Relaxed surfaces of LiCuO2 (P21/c)

Miller indices refer to the conventional cell with roughly a = 12.3 Å, b = 7.7 Å, c = 6.2 Å, beta = 99.2°. A slab's termination, or an adsorbate's site, needn't be the most stable one. Unless it was free, the lattice is the bulk crystal's, which may come from another functional.

A (23-1) slab (80 Cu, 80 Li and 160 O atoms), relaxed in r2SCAN+U with the first 133 atoms held:
320
Lattice="16.0302 0 0 -3.6944 16.1205 0 0 0 27.3352" pbc="T T F"
Cu 10.362 6.432 11.336
O 12.2 6.596 11.312
O -1.317 14.456 11.298
O 8.545 6.363 11.357
Cu 0.5 14.476 11.366
O 2.338 14.544 11.518
O -0.181 2.762 11.646
O 2.146 11.11 11.583
Li 1.866 3.12 11.681
Cu 14.044 3.133 11.741
O 12.246 3.503 11.83
Cu 8.068 11.047 11.753
O 9.904 10.95 11.783
Li 4.188 11.198 11.762
Cu 0.348 11.385 11.846
Li 12.526 11.442 11.824
O 8.164 3.144 11.902
Li 10.204 3.305 11.853
O 6.228 11.244 11.924
Cu 6.324 3.394 11.975
O 6.08 7.932 11.969
O 4.488 3.421 12.072
O -1.457 11.666 12.105
O -1.623 8.213 12.214
Li 13.927 0.111 12.334
O 11.903 0.4 12.349
Li 4.065 8.198 12.285
O 12.248 15.822 12.283
O 8.239 0.06 12.386
Li 2.056 0.23 12.367
Cu 10.071 0.23 12.367
Li 6.215 0.348 12.4
Cu 0.209 8.29 12.367
Li 8.224 8.29 12.367
Li 12.383 8.382 12.449
O 4.2 0.758 12.452
O 2.04 8.367 12.52
O 1.875 4.914 12.629
O 11.96 13.158 12.662
O 10.22 5.336 12.811
O 10.368 8.648 12.765
Cu 10.124 13.186 12.759
O 8.284 13.436 12.833
Li 3.922 5.138 12.91
Cu 0.069 5.195 12.889
O 4.202 13.077 12.904
Li 6.244 13.275 12.882
Li 12.26 5.382 12.973
Cu 8.38 5.533 12.981
O 6.544 5.629 12.951
Cu 2.404 13.447 12.993
Li -1.448 13.46 13.053
O 0.599 13.818 13.089
O 14.11 2.036 13.217
O 14.302 5.47 13.151
Cu -0.082 2.104 13.368
O 1.735 2.124 13.437
O 4.248 9.984 13.423
Cu 6.086 10.147 13.398
O 7.903 10.217 13.378
Cu 4.112 2.302 13.495
Li 12.127 2.302 13.495
Li 2.265 10.362 13.495
Cu 10.28 10.362 13.495
O 6.489 2.48 13.554
Cu 8.306 2.501 13.623
O 12.657 10.508 13.613
Cu -1.556 10.577 13.593
O 0.282 10.741 13.568
O 10.144 2.569 13.774
O 6.258 15.255 13.84
O 3.93 6.907 13.902
Li 5.978 7.265 13.938
Cu 2.125 7.278 13.998
O -2.014 15.095 14.039
Cu 12.18 15.192 14.01
Li 8.3 15.343 14.018
Li 14.316 7.45 14.109
O 0.327 7.648 14.087
Cu 4.46 15.53 14.102
Li 0.608 15.587 14.081
O 12.276 7.289 14.158
Cu 10.436 7.539 14.232
O 10.192 12.077 14.226
O 10.34 15.389 14.18
O 8.6 7.566 14.329
O 2.655 15.811 14.362
O 4.024 3.846 14.539
Li 8.177 12.343 14.542
O 2.489 12.358 14.471
O 12.351 4.205 14.642
Li 2.009 4.256 14.591
Li 6.168 4.375 14.624
Cu 14.183 4.375 14.624
O -0.016 4.545 14.605
Cu 4.321 12.435 14.624
Li 12.336 12.435 14.624
Li 10.327 4.493 14.656
O 8.312 4.903 14.708
Li 0.465 12.527 14.706
O 6.152 12.512 14.777
O 3.736 1.183 14.919
O 5.986 9.059 14.886
Cu 1.9 1.21 15.016
O -1.55 12.793 15.022
Li 14.05 1.3 15.138
O 0.06 1.461 15.089
Cu 4.181 9.34 15.145
O -1.698 9.481 15.067
O 12.008 1.102 15.161
Cu 10.21 1.471 15.25
Li 8.034 9.283 15.167
Li 0.342 9.527 15.229
Cu 12.492 9.678 15.238
O 10.656 9.774 15.208
Li 6.358 1.484 15.309
O 8.405 1.842 15.345
O 2.383 9.615 15.408
O 2.192 6.181 15.473
Cu 4.03 6.249 15.624
O 12.015 14.362 15.634
O 5.847 6.269 15.693
O 8.36 14.129 15.679
Cu 10.197 14.292 15.654
Li 0.209 6.447 15.752
Cu 8.224 6.447 15.752
O 10.601 6.625 15.811
Cu -1.638 14.507 15.752
Li 6.377 14.507 15.752
Cu 2.556 14.722 15.85
O 4.394 14.886 15.825
Cu 12.418 6.646 15.88
O 0.739 14.653 15.87
O 1.4 2.699 7.359
Cu -0.303 2.893 7.437
O 12.199 10.916 7.401
O 13.914 3.2 7.501
Li 11.9 3.437 7.517
O 9.976 3.935 7.5
Cu 10.46 11.111 7.492
O 8.693 11.415 7.503
O 6.413 3.728 7.79
Cu 8.188 3.839 7.81
Li 0.45 0.018 8.054
O 2.213 0.43 8.307
O 8.349 5.707 8.292
Cu 10.168 5.483 8.447
O 12 5.144 8.531
Li 13.915 5.062 8.484
Li 8.133 12.925 8.49
O 15.483 1.546 8.619
O 8.099 2.218 8.7
Li 6.336 5.364 8.698
Cu 13.732 1.911 8.832
Cu 8.267 10.337 8.923
O 11.922 1.982 8.988
Cu 2.072 2.151 8.983
Cu 6.275 2.384 9.012
Cu 12.45 10.398 9.131
O 4.473 2.433 9.177
Li 10.007 2.546 9.164
O 10.595 10.514 9.19
O 14.078 6.88 9.281
O -1.784 10.399 9.264
O 8.047 14.652 9.313
Cu 12.332 7 9.472
O 10.446 7.102 9.534
Li 8.359 7.249 9.51
Cu 6.243 15.121 9.546
O 5.73 6.921 9.587
Li 9.893 15.196 9.649
O 4.569 15.545 9.574
Li -0.044 7.356 9.702
Cu -1.417 15.438 9.733
Li 2.526 15.547 9.727
O 1.855 3.773 9.777
O 2.134 7.274 9.818
O -3.271 15.347 9.767
O 0.432 15.314 9.762
Cu 3.949 7.253 9.851
Li 3.835 4.009 10.103
O 7.85 9.042 10.127
O 7.985 11.81 10.069
Li -1.626 12.276 10.107
O 4.007 12.431 10.139
O 10.299 4.14 10.223
Cu 12.1 4.246 10.177
O 4.231 9.08 10.186
O 0.473 12.262 10.24
Cu 2.279 12.316 10.244
O 12.441 12.688 10.244
O 13.7 0.806 10.306
Li 0.041 4.128 10.262
O 13.984 4.232 10.271
Cu 6.038 8.977 10.335
Li 5.875 12.21 10.298
Li 10.574 12.184 10.315
O 6.158 1.214 10.455
Li 8.391 4.539 10.476
O 6.358 4.553 10.537
Li -0.18 0.955 10.644
Cu 11.921 1.135 10.641
Li 8.159 1.174 10.551
Li 2.108 9.18 10.631
Cu 4.311 1.404 10.681
O 2.48 1.535 10.678
O 0.102 9.003 10.686
Cu -1.709 9.316 10.716
Li 10.523 9.353 10.816
O 12.505 9.647 10.812
O 10.143 1.32 10.891
O 3.744 5.75 10.902
O 6.291 13.973 10.976
Cu 1.96 5.947 11.086
Cu 8.134 13.997 11.069
O 9.959 14.005 11.101
O 0.125 5.897 11.173
Li 14.183 6.251 11.223
Li 4.273 14.241 11.156
Cu 12.379 14.225 11.211
Cu 6.164 6.237 11.262
Li 0.111 3.143 16.106
O 14.088 3.304 16.119
O 14.26 6.906 16.074
Cu 3.938 3.181 16.24
O 8.009 10.993 16.196
O 0.336 11.442 16.183
Li 10.035 11.384 16.164
O 5.78 3.106 16.275
Li 8.24 3.577 16.332
Cu 6.222 11.417 16.272
Li 2.325 11.581 16.251
O 4.437 11.773 16.326
O 2.088 3.394 16.423
Cu 12.29 3.557 16.375
O 1.93 0.095 16.467
Cu -1.44 11.659 16.468
Li 15.968 0.007 16.625
O 10.475 3.791 16.641
O 12.746 11.659 16.636
O 10.318 0.337 16.694
O 8.124 7.978 16.747
Li 6.165 8.095 16.68
Li 10.004 8.513 16.652
Li 4.212 0.49 16.799
Li 8.087 0.588 16.822
Cu 12.154 0.373 16.851
O 4.172 8.822 16.908
Li -1.433 8.927 16.946
O 13.99 0.471 17.027
O 12.518 9.079 16.994
O 10.045 13.146 17.1
O 6.214 0.798 17.165
O 7.893 5.314 17.175
Cu 2.379 8.996 17.192
O 2.45 13.498 17.234
Li 2.172 5.333 17.276
Cu 6.025 5.279 17.273
O 4.181 5.491 17.291
Li 9.86 5.481 17.276
Li 12.056 13.21 17.334
O 0.605 8.987 17.42
Li 4.395 13.447 17.367
Cu 8.228 13.498 17.386
Cu 0.624 13.581 17.377
O -1.183 13.901 17.46
Cu 14.379 5.92 17.605
O 0.159 5.998 17.684
O 12.511 6.086 17.68
O 3.798 2.281 17.831
O 9.897 10.096 17.802
O 6.443 13.977 17.781
O 8.626 2.333 17.894
Cu 8.099 10.257 17.909
Cu 1.999 2.371 17.998
Cu 6.118 2.432 17.971
O 6.293 10.607 17.978
O -1.275 10.715 18.036
Li 14.225 2.535 18.066
Cu 10.402 2.61 18.059
O 12.223 2.912 18.139
Li 4.318 10.565 18.147
Cu 12.385 10.582 18.102
Cu 0.574 10.672 18.193
O 0.18 2.694 18.299
Li 12.399 7.877 18.415
O 2.383 10.438 18.473
Li 6.615 15.834 18.498
Cu 10.349 15.557 18.622
O 8.523 15.775 18.594
O 5.948 4.14 18.677
O 12.174 15.462 18.736
Cu 0.255 4.519 18.822
O 0.651 12.429 18.841
Cu 6.306 12.399 18.847
Li -1.732 15.256 18.804
Li 3.949 4.18 18.851
Li 12.671 4.579 18.888
O 1.995 4.532 18.993
O 14.482 4.713 18.954
Li 2.631 12.376 18.954
O 4.57 12.379 18.995
Li 10.031 12.44 18.954
O 8.117 12.655 19.007
O 11.836 12.071 19.101
Li -1.263 12.44 19.126
O 1.81 1.065 19.266
Cu 0.015 1.142 19.353
O 11.9 9.37 19.448
Li 12.412 1.417 19.518
O 10.278 1.496 19.536
Cu 10.149 9.583 19.512
O 6.737 1.831 19.6
Cu 8.449 1.754 19.587
O 8.395 9.726 19.628
O 14.319 1.421 19.69
Cu 12.139 13.774 19.809
O 10.339 14.21 19.891
Li 8.528 14.253 19.923
O -2.192 13.759 20.013

A (131) slab (80 Cu, 80 Li and 160 O atoms), relaxed in r2SCAN+U with the first 128 atoms held:
320
Lattice="14.6324 0 0 4.0474 17.3205 0 0 0 26.8255" pbc="T T F"
O 1.818 1.451 11.114
Li 3.21 5.56 11.197
O 8.721 5.726 11.193
O 4.644 9.643 11.211
Cu 12.538 14.222 11.216
O 17.634 14.728 11.315
Cu 7.316 1.715 11.444
Cu 14.632 1.715 11.444
O 11.157 9.953 11.433
Cu 9.34 10.375 11.444
Cu 16.656 10.375 11.444
O 7.522 10.798 11.455
O 15.678 6.023 11.572
Cu 6.142 6.529 11.672
O 14.036 11.107 11.677
O 9.959 15.025 11.695
Li 15.469 15.191 11.69
O 12.815 1.979 11.774
Cu 13.202 6.888 11.785
O 4.696 2.343 11.887
Cu 10.273 2.665 11.897
Cu 4.98 11.31 11.928
Li 7.999 15.503 11.904
O 6.009 15.406 11.95
O 13.347 15.653 12.037
Li 2.698 3.043 12.073
Li 12.038 11.679 12.123
Cu 18.346 16.24 12.129
O 7.643 3.377 12.161
O 3.568 7.315 12.198
Li 8.917 7.512 12.237
O 10.906 7.534 12.342
O 16.982 11.951 12.336
Cu 10.774 16.547 12.347
Li 16.079 7.871 12.356
O 15.054 3.831 12.458
O 6.957 7.967 12.491
O 13.913 8.449 12.499
O 9.762 12.462 12.518
Li 5.552 4.03 12.594
Li 12.868 4.03 12.594
Li 7.576 12.69 12.594
Li 14.892 12.69 12.594
O 4.147 0.093 12.697
O 10.682 4.229 12.731
O 5.39 12.919 12.67
O 15.87 16.932 12.689
Li 9.658 0.189 12.832
O 0.198 0.527 12.847
Cu 4.377 8.834 12.842
O 12.801 13.43 12.853
Li 2.187 0.548 12.952
O 7.536 0.745 12.991
O 3.461 4.683 13.028
Li 8.406 5.017 13.116
Cu 11.438 9.141 13.06
Li 17.746 13.702 13.066
O 16.436 9.728 13.151
O 9.142 9.975 13.238
Cu 15.464 5.395 13.292
O 6.408 5.717 13.302
Li 7.153 9.878 13.285
Cu 10.171 14.07 13.261
Cu 12.534 1.173 13.404
O 12.922 6.082 13.414
Cu 4.963 1.532 13.517
Li 14.314 10.19 13.498
O 5.192 10.356 13.494
O 15.748 14.273 13.512
O 10.059 2.037 13.616
Cu 3.788 6.345 13.745
Cu 11.104 6.345 13.745
O 7.629 14.583 13.734
Cu 5.812 15.005 13.745
Cu 13.128 15.005 13.745
O 3.994 15.428 13.755
O 12.149 10.653 13.873
O 2.383 2.335 13.996
Li 7.894 2.5 13.991
Cu 2.613 11.159 13.973
O 10.507 15.738 13.978
O 9.286 6.609 14.075
Cu 9.674 11.518 14.086
Li 15.055 2.812 14.205
O 15.8 6.973 14.188
Cu 6.745 7.295 14.198
Cu 16.084 15.94 14.228
O 13.066 2.715 14.251
O 5.772 2.963 14.338
Cu 10.77 3.549 14.43
Li 13.802 7.674 14.374
Li 8.51 16.309 14.424
O 4.114 8.007 14.462
O 14.672 11.945 14.498
Li 5.389 12.142 14.538
Cu 3.198 3.856 14.647
O 7.378 12.164 14.643
O 13.454 16.581 14.637
Li 12.55 12.501 14.657
O 11.526 8.461 14.759
O 3.428 12.597 14.792
O 10.385 13.079 14.8
O 6.233 17.092 14.819
Li 0 0 14.895
Li 7.316 0 14.895
Li 2.024 8.66 14.895
Li 9.34 8.66 14.895
O 12.446 0.229 14.971
O 8.295 4.241 14.99
O 15.251 4.723 14.998
O 7.154 8.859 15.031
Li 6.13 4.82 15.133
O 11.302 5.157 15.148
Cu 15.481 13.464 15.143
O 5.226 0.74 15.154
Li 13.291 5.178 15.253
O 4.008 5.375 15.292
O 14.565 9.313 15.329
Li 10.17 1.012 15.367
Li 4.877 9.647 15.417
Cu 7.91 13.771 15.361
O 12.908 14.358 15.452
O 5.614 14.605 15.539
Cu 2.595 1.38 15.562
Cu 11.935 10.025 15.593
O 2.88 10.348 15.603
Li 3.625 14.508 15.586
Cu 9.006 5.803 15.704
O 2.477 5.822 7.135
Cu 16.716 15.3 7.441
Li 15.366 6.377 7.542
O 14.843 15.317 7.479
O 7.313 15.813 7.721
Cu 3.07 7.378 7.808
Li 5.464 16.124 7.849
O 2.123 3.253 7.907
Li 13.052 15.842 7.934
O 18.237 16.165 7.944
O 15.662 8.155 8.003
Cu 15.233 17.063 7.992
Li 14.94 3.641 8.308
O 3.846 8.955 8.29
O 11.778 1.438 8.381
O 7.78 7.504 8.355
Li 5.794 8.593 8.426
Li 16.359 12.319 8.399
O 14.525 12.737 8.42
Cu 3.608 0.034 8.547
O 9.321 0.316 8.475
O 1.748 0.664 8.56
Cu 2.695 4.804 8.639
Li 13.966 8.795 8.581
Li 14.438 0.572 8.722
Li 9.957 4.117 8.683
O 17.491 13.792 8.676
O 9.403 14.456 8.696
O 8.192 4.992 8.808
Cu 9.351 6.573 8.767
Li 4.636 13.307 8.762
O 10.921 5.666 8.913
O 10.1 8.218 8.919
Cu 16.596 9.422 8.9
O 14.579 5.386 9.033
Cu 8.544 9.145 8.97
O 6.911 10.018 8.961
Cu 11.091 13.998 9.038
Cu 7.597 14.511 9.013
Li 7.602 1.006 9.082
Cu 14.875 14.395 9.143
Cu 12.728 5.71 9.189
O 4.438 1.456 9.303
Cu 6.824 6.208 9.343
Cu 10.269 1.567 9.438
Cu 2.175 2.239 9.44
O 13.366 10.386 9.399
O 5.781 14.68 9.422
O 3.013 6.426 9.457
Li 4.245 10.49 9.532
O 12.568 14.996 9.517
O 9.431 10.627 9.61
Cu 17.893 15.374 9.593
Li 11.464 10.933 9.692
O 17.037 11.024 9.716
Cu 7.263 11.623 9.744
O 7.172 2.654 9.87
Li 15.672 7.042 9.901
O 15.286 16.008 9.932
Li 12.523 2.728 10.001
O 14.416 2.902 9.992
Li 5.166 3.186 10.046
Cu 14.218 11.907 10.015
Li 9.81 15.956 9.981
O 5.855 7.511 10.119
O 10.697 3.188 10.158
O 2.85 3.817 10.166
O 13.202 7.846 10.166
O 8.037 16.515 10.227
Li 3.961 7.859 10.318
O 5.072 12.214 10.272
O 7.808 13.254 10.345
Li 11.247 8.207 10.443
O 11.637 12.792 10.398
Li 13.372 16.627 10.353
Li 5.856 16.8 10.431
O 18.216 16.966 10.432
Cu 7.981 4.201 10.521
O 5.777 5.117 10.531
O 16.016 8.884 10.618
Li 17.072 12.98 10.637
O 6.92 0.05 10.687
Cu 14.93 4.538 10.74
O 15.104 13.378 10.663
Li 9.665 13.206 10.793
Li 12.228 0.077 10.854
Li 6.508 9.189 10.891
Cu 4.36 0.784 11.015
Li 10.632 5.277 11.044
O 12.615 5.338 11.04
Cu 13.665 9.449 10.963
O 9.564 1.17 11.075
Cu 5.566 13.853 11.079
O 9.433 10.665 15.691
Cu 1.512 6.146 15.782
Li 10.751 14.855 15.753
O 16.225 14.999 15.786
O 8.077 1.612 15.866
O 6.509 6.638 15.904
Cu 12.863 2.262 16.038
O 11.052 2.706 16.028
Cu 14.923 10.946 16.049
O 14.681 1.777 16.089
Cu 5.593 2.35 16.067
Cu 7.618 10.949 16.081
O 8.639 15.327 16.056
O 2.967 3.02 16.307
Cu 13.687 15.778 16.257
O 13.53 6.938 16.39
Li 4.285 7.148 16.383
O 2.317 7.631 16.443
Cu 6.319 16.093 16.365
O 9.582 7.38 16.486
O 5.844 11.228 16.545
O 12.262 11.575 16.534
Cu 3.115 12.008 16.495
Cu 8.529 3.247 16.564
Li 11.604 7.434 16.596
Li 10.352 12.34 16.628
Cu 7.152 8.153 16.765
O 15.241 12.612 16.772
O 18.342 16.498 16.768
O 5.756 3.962 16.906
Cu 14.591 8.348 16.916
Li 16.377 16.773 16.862
Li 8.978 17.193 16.863
O 14.484 17.236 16.942
Li 1.189 3.421 16.963
O 8.281 12.944 16.983
O 10.935 16.706 17.01
O 2.876 0.368 17.084
Li 3.908 4.714 17.197
Li 9.722 9.498 17.23
O 12.853 4.479 17.34
O 8.925 4.887 17.289
O 1.754 5.27 17.336
O 11.638 9.302 17.283
Li 13.274 13.08 17.349
Li 11.001 4.875 17.426
O 5.077 8.74 17.367
Li 2.582 9.427 17.39
O 7.838 9.714 17.439
Cu 7.963 0.81 17.544
O 15.36 9.899 17.534
O 17.692 13.715 17.469
Cu 0.201 0.727 17.641
Li 6.94 5.364 17.625
O 10.83 14.042 17.61
O 5.42 1.682 17.699
Li 6.479 12.85 17.674
Li 15.8 14.318 17.69
O 12.705 1.821 17.814
Li 3.583 1.915 17.94
Cu 13.864 5.858 17.888
Cu 9.109 14.503 17.873
O 13.689 14.931 17.92
O 6.421 15.039 17.913
Li 10.717 1.722 18.069
O 8.848 2.29 18.063
Cu 12.722 10.584 18.096
Cu 11.774 15.507 18.147
Cu 9.314 6.915 18.235
Cu 5.412 10.386 18.174
O 3.03 11.302 18.156
Cu 3.748 15.363 18.218
O 7.549 7.18 18.275
Cu 13.72 3.227 18.417
O 3.86 6.387 18.35
O 11.029 6.633 18.434
Cu 2.048 6.707 18.435
O 14.873 7.305 18.463
Li 15.567 11.561 18.503
O 0.598 2.196 18.631
O 7.589 15.16 18.61
O 16.107 15.903 18.668
O 13.713 11.873 18.799
Cu 3.973 12.734 18.82
Cu 14.397 16.482 18.835
Cu 4.218 8.08 18.918
Li 11.947 8.156 19.031
O 12.502 16.962 18.958
O 5.575 11.929 19.12
O 4.239 16.891 19.102
O 14.361 4.716 19.181
O 13.162 9.492 19.436
Li 12.819 0.095 19.532
O 2.453 8.092 19.516
Li 14.978 8.942 19.494
O 4.752 9.585 19.643
O 4.315 14.311 19.606
O 10.945 0.579 19.663
Li 5.636 15.659 19.704

A (23-1) slab (80 Cu, 80 Li and 160 O atoms), relaxed in r2SCAN+U with the first 133 atoms held:
320
Lattice="16.0302 0 0 -3.6944 16.1205 0 0 0 27.3352" pbc="T T F"
Cu 10.362 6.432 11.336
O 12.2 6.596 11.312
O -1.317 14.456 11.298
O 8.545 6.363 11.357
Cu 0.5 14.476 11.366
O 2.338 14.544 11.518
O -0.181 2.762 11.646
O 2.146 11.11 11.583
Li 1.866 3.12 11.681
Cu 14.044 3.133 11.741
O 12.246 3.503 11.83
Cu 8.068 11.047 11.753
O 9.904 10.95 11.783
Li 4.188 11.198 11.762
Cu 0.348 11.385 11.846
Li 12.526 11.442 11.824
O 8.164 3.144 11.902
Li 10.204 3.305 11.853
O 6.228 11.244 11.924
Cu 6.324 3.394 11.975
O 6.08 7.932 11.969
O 4.488 3.421 12.072
O -1.457 11.666 12.105
O -1.623 8.213 12.214
Li 13.927 0.111 12.334
O 11.903 0.4 12.349
Li 4.065 8.198 12.285
O 12.248 15.822 12.283
O 8.239 0.06 12.386
Li 2.056 0.23 12.367
Cu 10.071 0.23 12.367
Li 6.215 0.348 12.4
Cu 0.209 8.29 12.367
Li 8.224 8.29 12.367
Li 12.383 8.382 12.449
O 4.2 0.758 12.452
O 2.04 8.367 12.52
O 1.875 4.914 12.629
O 11.96 13.158 12.662
O 10.22 5.336 12.811
O 10.368 8.648 12.765
Cu 10.124 13.186 12.759
O 8.284 13.436 12.833
Li 3.922 5.138 12.91
Cu 0.069 5.195 12.889
O 4.202 13.077 12.904
Li 6.244 13.275 12.882
Li 12.26 5.382 12.973
Cu 8.38 5.533 12.981
O 6.544 5.629 12.951
Cu 2.404 13.447 12.993
Li -1.448 13.46 13.053
O 0.599 13.818 13.089
O 14.11 2.036 13.217
O 14.302 5.47 13.151
Cu -0.082 2.104 13.368
O 1.735 2.124 13.437
O 4.248 9.984 13.423
Cu 6.086 10.147 13.398
O 7.903 10.217 13.378
Cu 4.112 2.302 13.495
Li 12.127 2.302 13.495
Li 2.265 10.362 13.495
Cu 10.28 10.362 13.495
O 6.489 2.48 13.554
Cu 8.306 2.501 13.623
O 12.657 10.508 13.613
Cu -1.556 10.577 13.593
O 0.282 10.741 13.568
O 10.144 2.569 13.774
O 6.258 15.255 13.84
O 3.93 6.907 13.902
Li 5.978 7.265 13.938
Cu 2.125 7.278 13.998
O -2.014 15.095 14.039
Cu 12.18 15.192 14.01
Li 8.3 15.343 14.018
Li 14.316 7.45 14.109
O 0.327 7.648 14.087
Cu 4.46 15.53 14.102
Li 0.608 15.587 14.081
O 12.276 7.289 14.158
Cu 10.436 7.539 14.232
O 10.192 12.077 14.226
O 10.34 15.389 14.18
O 8.6 7.566 14.329
O 2.655 15.811 14.362
O 4.024 3.846 14.539
Li 8.177 12.343 14.542
O 2.489 12.358 14.471
O 12.351 4.205 14.642
Li 2.009 4.256 14.591
Li 6.168 4.375 14.624
Cu 14.183 4.375 14.624
O -0.016 4.545 14.605
Cu 4.321 12.435 14.624
Li 12.336 12.435 14.624
Li 10.327 4.493 14.656
O 8.312 4.903 14.708
Li 0.465 12.527 14.706
O 6.152 12.512 14.777
O 3.736 1.183 14.919
O 5.986 9.059 14.886
Cu 1.9 1.21 15.016
O -1.55 12.793 15.022
Li 14.05 1.3 15.138
O 0.06 1.461 15.089
Cu 4.181 9.34 15.145
O -1.698 9.481 15.067
O 12.008 1.102 15.161
Cu 10.21 1.471 15.25
Li 8.034 9.283 15.167
Li 0.342 9.527 15.229
Cu 12.492 9.678 15.238
O 10.656 9.774 15.208
Li 6.358 1.484 15.309
O 8.405 1.842 15.345
O 2.383 9.615 15.408
O 2.192 6.181 15.473
Cu 4.03 6.249 15.624
O 12.015 14.362 15.634
O 5.847 6.269 15.693
O 8.36 14.129 15.679
Cu 10.197 14.292 15.654
Li 0.209 6.447 15.752
Cu 8.224 6.447 15.752
O 10.601 6.625 15.811
Cu -1.638 14.507 15.752
Li 6.377 14.507 15.752
Cu 2.556 14.722 15.85
O 4.394 14.886 15.825
Cu 12.418 6.646 15.88
O 0.739 14.653 15.87
O 1.433 2.706 7.36
Cu -0.277 2.935 7.447
O 12.201 10.912 7.399
O 13.925 3.187 7.511
Li 11.928 3.462 7.518
O 9.977 3.919 7.479
Cu 10.459 11.101 7.491
O 8.693 11.406 7.494
O 6.404 3.702 7.778
Cu 8.187 3.822 7.784
O 6.248 0.157 7.884
O 6.072 15.978 7.888
Cu 7.98 0.191 7.99
Li 0.529 0.138 8.057
Li 11.543 0.146 8.11
Li 4.311 0.489 8.136
O 2.316 0.424 8.287
O 8.34 5.648 8.317
O 11.998 5.12 8.534
Li 13.921 5.084 8.5
Cu 10.171 5.459 8.451
Li 8.151 12.904 8.5
O 8.114 2.128 8.573
O 15.545 1.612 8.707
Li 6.323 5.332 8.718
O 11.937 1.826 8.889
Cu 13.778 1.917 8.857
Cu 8.265 10.335 8.922
Cu 2.064 2.171 9.005
Cu 6.266 2.318 8.976
O 4.448 2.335 9.137
Li 10.039 2.483 9.148
Cu 12.448 10.389 9.128
O 10.595 10.506 9.192
O 8.001 14.661 9.245
O 14.084 6.894 9.283
O -1.785 10.39 9.258
Cu 6.176 15.015 9.427
Cu 12.336 7.021 9.477
O 10.436 7.079 9.525
Li 8.355 7.247 9.519
O 5.733 6.911 9.584
O 4.428 15.431 9.649
Li -0.038 7.354 9.704
O 0.401 15.276 9.713
Cu -1.429 15.417 9.728
Li 2.403 15.547 9.696
O 1.851 3.787 9.781
O 2.136 7.267 9.814
Li 10.668 15.201 9.8
O -3.319 15.355 9.751
Cu 3.95 7.244 9.851
Li 3.832 3.997 10.079
O 7.847 9.04 10.127
O 7.997 11.815 10.072
Li -1.615 12.237 10.097
O 4.02 12.405 10.143
O 10.294 4.09 10.2
Cu 12.095 4.244 10.182
O 4.227 9.069 10.183
O 0.478 12.261 10.239
Cu 2.287 12.297 10.233
O 12.444 12.687 10.247
O 13.718 0.773 10.3
Li 0.039 4.128 10.264
O 13.975 4.212 10.257
Cu 6.036 8.974 10.335
Li 5.899 12.225 10.323
Li 10.563 12.171 10.321
O 6.151 1.26 10.539
O 6.359 4.544 10.533
Li 8.399 4.568 10.487
Cu 11.932 1.091 10.633
Li 2.111 9.169 10.632
Li -0.062 1.019 10.694
Cu 4.297 1.432 10.736
O 2.455 1.516 10.701
O 0.103 9.004 10.686
Cu -1.709 9.311 10.713
Li 8.127 1.224 10.764
Li 10.522 9.36 10.824
O 12.505 9.643 10.811
O 10.153 1.333 10.903
O 3.743 5.731 10.884
O 6.307 14.02 10.966
Cu 8.146 14.045 11.048
Cu 1.959 5.938 11.081
O 9.967 14.016 11.1
O 0.124 5.898 11.167
Li 14.189 6.273 11.235
Li 4.259 14.173 11.171
Cu 12.418 14.211 11.233
Cu 6.163 6.233 11.262
O 14.27 6.895 16.087
O 14.089 3.341 16.152
O 8.009 10.992 16.195
O 0.337 11.435 16.178
Li 10.037 11.383 16.169
Li 2.322 11.576 16.248
O 5.767 3.086 16.29
Cu 3.936 3.205 16.286
Cu 6.222 11.415 16.272
O 4.437 11.775 16.324
Li 0.086 3.524 16.441
Cu 12.29 3.53 16.371
Li 8.351 3.626 16.383
O 1.931 0.088 16.463
O 2.105 3.461 16.52
Cu -1.439 11.654 16.466
Li 15.978 0.051 16.619
O 10.482 3.76 16.635
O 12.746 11.653 16.641
O 10.318 0.325 16.688
O 8.112 7.988 16.734
Li 6.161 8.078 16.679
Li 9.997 8.497 16.657
Li 4.186 0.475 16.783
Li 8.093 0.605 16.835
Cu 12.155 0.373 16.857
O 4.173 8.83 16.91
O 13.997 0.437 17.013
Li -1.43 8.936 16.962
O 12.522 9.06 16.988
O 10.046 13.144 17.1
O 6.207 0.802 17.179
O 7.846 5.335 17.167
O 4.144 5.452 17.249
Cu 2.381 8.989 17.189
O 2.451 13.493 17.231
Li 2.045 5.273 17.26
Cu 6.008 5.265 17.264
Li 12.064 13.215 17.337
O -0.041 5.323 17.38
Li 10.511 5.495 17.376
Cu 14.299 5.673 17.437
O 0.604 8.948 17.423
Li 4.395 13.445 17.372
Cu 8.229 13.5 17.387
Cu 0.624 13.57 17.372
O -1.181 13.893 17.458
O 12.474 6.054 17.639
O 3.781 2.164 17.774
O 9.896 10.084 17.8
O 6.442 13.976 17.782
O 8.645 2.327 17.909
Li 14.249 2.311 17.92
Cu 8.099 10.252 17.906
Cu 1.995 2.327 17.977
Cu 6.111 2.438 17.986
O 6.293 10.606 17.978
O -1.273 10.7 18.03
Cu 10.43 2.581 18.056
O 12.252 2.784 18.052
Cu 12.38 10.562 18.101
Cu 0.574 10.645 18.195
Li 4.32 10.551 18.159
O 0.208 2.657 18.273
Li 12.433 7.827 18.423
O 2.379 10.411 18.487
Li 6.626 15.834 18.505
Cu 10.355 15.542 18.637
O 8.532 15.768 18.6
O 6.077 4.132 18.652
O 0.652 12.408 18.831
Cu 6.305 12.395 18.844
Li -1.729 15.246 18.814
O 12.179 15.419 18.762
Li 10.029 12.417 18.95
Li 2.63 12.36 18.957
O 4.567 12.369 18.991
O 8.114 12.651 19.004
O 11.831 12.034 19.11
Li -1.265 12.419 19.121
O 1.81 1.047 19.252
Cu 0.031 1.159 19.325
O 11.9 9.336 19.433
O 10.293 1.471 19.54
Li 12.413 1.485 19.537
Cu 10.152 9.561 19.506
O 14.327 1.385 19.637
O 6.767 1.847 19.606
Cu 8.474 1.761 19.594
O 8.4 9.724 19.626
Cu 12.139 13.755 19.803
Li 8.526 14.248 19.93
O 10.337 14.181 19.893
O -2.189 13.742 19.999
